Relaxed structures: In0.25Ga0.75As0.3125P0.6875/In0.375Ga0.625As0.25P0.75 on GaAs(001)

Each layer is strained to the substrate's lattice, and an alloy is one quasirandom cell.

A superlattice of the two layers (As11Ga32In16P37), relaxed in r2SCAN:
96
Lattice="7.9917 0 0 0 7.9917 0 0 0 33.7167" pbc="T T T"
In 0.075 7.984 0.619
Ga 3.906 0.05 0.705
Ga 3.958 3.944 0.727
Ga 0.038 3.989 0.675
P 6.006 3.985 1.927
As 5.913 0.005 2.024
P 1.989 3.979 2.112
P 2.066 0.012 2.192
Ga 2.002 2.012 3.521
In 5.999 2.066 3.538
In 5.979 5.92 3.523
Ga 2.017 5.975 3.476
P 0.1 2.011 4.949
P 3.903 2.022 4.948
P 0.116 5.976 4.895
P 3.882 5.967 4.932
Ga 0.014 7.968 6.21
Ga 3.984 7.984 6.221
Ga 0.059 4.015 6.255
Ga 3.941 4.001 6.265
P 5.991 4.078 7.495
P 6.001 7.91 7.507
P 2.004 3.992 7.631
As 1.991 0.012 7.656
Ga 5.981 5.983 8.907
In 6.021 2.009 8.973
Ga 1.97 2.071 9.01
Ga 2.006 5.933 8.966
As 0.002 5.907 10.324
P 0.106 2.103 10.419
As 3.986 5.982 10.386
As 3.894 2.008 10.48
In 0.108 0.022 11.838
Ga 0.052 3.985 11.83
Ga 3.896 7.969 11.833
Ga 3.967 4.017 11.862
P 6.01 3.994 13.066
As 5.891 0.002 13.173
P 2.009 4.016 13.257
P 2.118 7.978 13.389
Ga 2.051 2.041 14.651
In 5.956 2.075 14.681
In 5.974 5.919 14.681
Ga 2.039 5.955 14.683
P 0.112 2.002 15.997
P 0.107 5.992 16.036
P 3.896 2.112 16.146
P 3.907 5.88 16.145
In 0.036 3.98 17.548
In 0.035 0.017 17.55
Ga 3.949 3.998 17.566
In 3.968 7.99 17.566
P 5.891 3.987 18.947
P 2.094 3.989 19.008
P 1.994 0.009 19.128
P 6.002 0.01 19.08
Ga 6 5.949 20.323
Ga 1.985 5.953 20.332
Ga 2.027 2.041 20.364
Ga 5.956 2.043 20.357
P 0.01 2.12 21.613
P 0.009 5.871 21.629
P 3.975 2.02 21.735
As 3.978 5.981 21.739
In 0.043 0.01 23.009
Ga 3.95 0.052 23.067
Ga 0.033 3.983 23.066
Ga 3.967 3.954 23.13
P 6.012 3.976 24.331
As 5.904 0.021 24.449
P 1.986 3.98 24.508
As 2.084 0.017 24.628
Ga 1.992 5.911 25.931
In 6.002 5.915 25.92
Ga 2.019 2.084 25.982
In 5.966 2.08 25.978
P 0.093 2.012 27.333
P 0.095 5.976 27.328
P 3.899 2.118 27.445
As 3.907 5.873 27.444
In 0.032 0.004 28.854
In 3.966 0.038 28.9
In 0.017 3.988 28.879
Ga 3.959 3.95 28.924
P 2.084 3.976 30.333
P 5.891 3.975 30.307
P 1.982 0.008 30.447
P 6.007 0.006 30.404
Ga 1.987 5.947 31.647
Ga 2.013 2.035 31.693
Ga 5.962 2.022 31.705
Ga 5.992 5.955 31.662
P 0.016 5.867 32.945
P 0.012 2.112 32.96
P 3.963 2.003 33.063
As 3.964 5.986 33.074
